Relaxed crystal structures

TiTaNbC3 (Imm2), relaxed in r2SCAN:
{"group": "Imm2", "cell": {"a": 3.133, "b": 4.422, "c": 9.398}, "sites": [["Ti", "2a", 0, 0, 0], ["Nb", "2a", 0, 0, 0.3353], ["Ta", "2a", 0, 0, 0.6647], ["C", "2b", 0, 0.5, 0.0019], ["C", "2b", 0, 0.5, 0.3352], ["C", "2b", 0, 0.5, 0.6625]]}

TiTaNbC3 (Imm2), relaxed in LDA:
{"group": "Imm2", "cell": {"a": 3.094, "b": 4.37, "c": 9.274}, "sites": [["Ti", "2a", 0, 0, 0], ["Nb", "2a", 0, 0, 0.3349], ["Ta", "2a", 0, 0, 0.6654], ["C", "2b", 0, 0.5, 0.0016], ["C", "2b", 0, 0.5, 0.336], ["C", "2b", 0, 0.5, 0.6624]]}

TiNbCN (P4/mmm), relaxed in r2SCAN:
{"group": "P4/mmm", "cell": {"a": 3.097, "c": 4.355}, "sites": [["Ti", "1a", 0, 0, 0], ["N", "1c", 0.5, 0.5, 0], ["Nb", "1d", 0.5, 0.5, 0.5], ["C", "1b", 0, 0, 0.5]]}

Ti4Nb4C4N4H (Imm2), no spin, relaxed in r2SCAN:
{"group": "Imm2", "cell": {"a": 6.201, "b": 6.268, "c": 8.74}, "sites": [["Ti", "4c", 0.2361, 0, 0.0056], ["Ti", "4c", 0.2575, 0, 0.5], ["N", "4d", 0, 0.2704, 0.9973], ["N", "4d", 0, 0.2511, 0.5021], ["Nb", "4d", 0, 0.2529, 0.2555], ["Nb", "4d", 0, 0.2506, 0.7494], ["C", "4c", 0.2561, 0, 0.2567], ["C", "4c", 0.2497, 0, 0.7529], ["H", "2a", 0, 0, 0.1195]]}

Ti3NbN4 (I4/mmm), relaxed in r2SCAN:
{"group": "I4/mmm", "cell": {"a": 4.283, "c": 8.563}, "sites": [["Nb", "2a", 0, 0, 0], ["Ti", "2b", 0, 0, 0.5], ["Ti", "4d", 0, 0.5, 0.25], ["N", "4c", 0, 0.5, 0], ["N", "4e", 0, 0, 0.2556]]}

Ti4NbN5 (I4/m), relaxed in r2SCAN:
{"group": "I4/m", "cell": {"a": 6.756, "c": 4.269}, "sites": [["Nb", "2a", 0, 0, 0], ["Ti", "8h", 0.1949, 0.3941, 0], ["N", "2b", 0, 0, 0.5], ["N", "8h", 0.3079, 0.1044, 0]]}

Ti16Nb4N20H (P-4), no spin, relaxed in r2SCAN:
{"group": "P-4", "cell": {"a": 6.77, "c": 8.567}, "sites": [["H", "1a", 0, 0, 0], ["Nb", "2g", 0, 0.5, 0.8739], ["Nb", "2g", 0, 0.5, 0.3744], ["N", "2g", 0, 0.5, 0.1239], ["N", "2g", 0, 0.5, 0.6239], ["Ti", "4h", 0.1918, 0.9007, 0.8772], ["Ti", "4h", 0.1961, 0.8951, 0.377], ["Ti", "4h", 0.5991, 0.6953, 0.8741], ["Ti", "4h", 0.6037, 0.6952, 0.3754], ["N", "4h", 0.3046, 0.6056, 0.8754], ["N", "4h", 0.3072, 0.6038, 0.3757], ["N", "4h", 0.8873, 0.7947, 0.8656], ["N", "4h", 0.8957, 0.8076, 0.3733]]}

TiNbB4 (Pmmm), relaxed in LDA:
{"group": "Pmmm", "cell": {"a": 3.039, "b": 5.266, "c": 3.211}, "sites": [["Ti", "1a", 0, 0, 0], ["Nb", "1f", 0.5, 0.5, 0], ["B", "2n", 0, 0.3288, 0.5], ["B", "2p", 0.5, 0.1628, 0.5]]}

CrTi2NbN4 (Cmmm), relaxed in r2SCAN:
{"group": "Cmmm", "cell": {"a": 6.067, "b": 8.522, "c": 2.991}, "sites": [["Cr", "2a", 0, 0, 0], ["Ti", "4f", 0.25, 0.25, 0.5], ["Nb", "2b", 0.5, 0, 0], ["N", "4h", 0.2353, 0, 0.5], ["N", "4i", 0, 0.2438, 0]]}

ScTi2NbN4 (Cmmm), relaxed in r2SCAN:
{"group": "Cmmm", "cell": {"a": 6.162, "b": 8.674, "c": 3.06}, "sites": [["Sc", "2a", 0, 0, 0], ["Ti", "4f", 0.25, 0.25, 0.5], ["Nb", "2b", 0.5, 0, 0], ["N", "4h", 0.2504, 0, 0.5], ["N", "4i", 0, 0.2504, 0]]}

Ti4NbN5 (P63/mmc), relaxed in r2SCAN:
{"group": "P6_3/mmc", "cell": {"a": 2.989, "c": 25.104}, "sites": [["N", "2a", 0, 0, 0], ["Ti", "4f", "1/3", "2/3", 0.0495], ["N", "4f", "1/3", "2/3", 0.9021], ["Ti", "4e", 0, 0, 0.1446], ["N", "4f", "1/3", "2/3", 0.1956], ["Nb", "2d", "1/3", "2/3", 0.75]]}

Ti4NbN5 (R-3m), relaxed in r2SCAN:
{"group": "R-3m", "cell": {"a": 2.989, "c": 75.311}, "sites": [["N", "3a", 0, 0, 0], ["N", "3b", 0, 0, 0.5], ["Nb", "6c", 0, 0, 0.3519], ["N", "6c", 0, 0, 0.0365], ["Ti", "6c", 0, 0, 0.2798], ["N", "6c", 0, 0, 0.4024], ["Ti", "6c", 0, 0, 0.0853], ["N", "6c", 0, 0, 0.2316], ["Ti", "6c", 0, 0, 0.4515], ["N", "6c", 0, 0, 0.1342], ["Ti", "6c", 0, 0, 0.183]]}

Ti4NbN5 (C2/m), relaxed in r2SCAN:
{"group": "C2/m", "cell": {"a": 10.026, "b": 3.012, "c": 7.417, "beta": 119.64}, "sites": [["Nb", "2a", 0, 0, 0], ["Ti", "4i", 0.7981, 0, 0.2008], ["Ti", "4i", 0.6002, 0, 0.4007], ["N", "2c", 0, 0, 0.5], ["N", "4i", 0.2037, 0, 0.3063], ["N", "4i", 0.3956, 0, 0.106]]}
